Relaxed crystal structures

Ca2Ge (Pnma), relaxed in r2SCAN:
{"group": "Pnma", "cell": {"a": 7.653, "b": 4.832, "c": 9.013}, "sites": [["Ca", "4c", 0.5187, 0.25, 0.6768], ["Ca", "4c", 0.6531, 0.25, 0.0758], ["Ge", "4c", 0.2535, 0.25, 0.1034]]}

CaGeTe2 (R-3m), relaxed in r2SCAN:
{"group": "R-3m", "cell": {"a": 4.372, "c": 21.706}, "sites": [["Ca", "3a", 0, 0, 0], ["Ge", "3b", 0, 0, 0.5], ["Te", "6c", 0, 0, 0.2445]]}

Ca2Sn2GeTe5 (R-3m), relaxed in r2SCAN:
{"group": "R-3m", "cell": {"a": 4.453, "c": 54.877}, "sites": [["Ge", "3a", 0, 0, 0], ["Sn", "6c", 0, 0, 0.3971], ["Ca", "6c", 0, 0, 0.2005], ["Te", "6c", 0, 0, 0.3035], ["Te", "6c", 0, 0, 0.0986], ["Te", "3b", 0, 0, 0.5]]}

CaGe2As2 (R-3m), relaxed in r2SCAN:
{"group": "R-3m", "cell": {"a": 3.949, "c": 25.037}, "sites": [["Ca", "3a", 0, 0, 0], ["Ge", "6c", 0, 0, 0.2069], ["As", "6c", 0, 0, 0.4103]]}

Ca2Ge3Te5 (Cm), relaxed in r2SCAN:
{"group": "Cm", "cell": {"a": 31.574, "b": 4.293, "c": 4.499, "beta": 98.72}, "sites": [["Ge", "2a", 0.006, 0, 0.086], ["Te", "2a", 0.5055, 0, 0.4985], ["Ge", "2a", 0.5974, 0, 0.6738], ["Te", "2a", 0.1005, 0, 0.0835], ["Ca", "2a", 0.2045, 0, 0.2301], ["Te", "2a", 0.7041, 0, 0.7301], ["Ca", "2a", 0.8059, 0, 0.8318], ["Te", "2a", 0.3101, 0, 0.3376], ["Ge", "2a", 0.406, 0, 0.4982], ["Te", "2a", 0.9092, 0, 0.9057]]}

Ca2SnGeTe4 (Cm), relaxed in r2SCAN:
{"group": "Cm", "cell": {"a": 9.066, "b": 8.912, "c": 7.91, "beta": 126.25}, "sites": [["Ca", "4b", 0, 0.2507, 0], ["Sn", "2a", 0.4992, 0, 0.4686], ["Ge", "2a", 0.0229, 0, 0.4615], ["Te", "2a", 0.2496, 0, -0.0002], ["Te", "2a", 0.7637, 0, 0.021], ["Te", "4b", 0.7413, 0.2605, 0.4967]]}

Ca2SnGeTe4 (Cm), relaxed in r2SCAN:
{"group": "Cm", "cell": {"a": 12.788, "b": 8.86, "c": 4.534, "beta": 88.86}, "sites": [["Ca", "4b", 0.002, 0.2491, 0.005], ["Ge", "2a", 0.2728, 0, 0.576], ["Sn", "2a", 0.7674, 0, 0.5501], ["Te", "2a", 0.4921, 0, 0.51], ["Te", "2a", 0.0009, 0, 0.5068], ["Te", "4b", 0.2537, 0.2401, 0.9876]]}

Ca2SnGeTe4 (Cmc21), relaxed in r2SCAN:
{"group": "Cmc2_1", "cell": {"a": 8.926, "b": 9.034, "c": 12.757}, "sites": [["Ca", "8b", 0.2492, 0.0045, 0], ["Sn", "4a", 0, 0.2561, 0.2344], ["Ge", "4a", 0, 0.7857, 0.2314], ["Te", "4a", 0, 0.2558, 0.0001], ["Te", "4a", 0, 0.7559, 0.0107], ["Te", "8b", 0.2604, 0.4874, 0.2484]]}
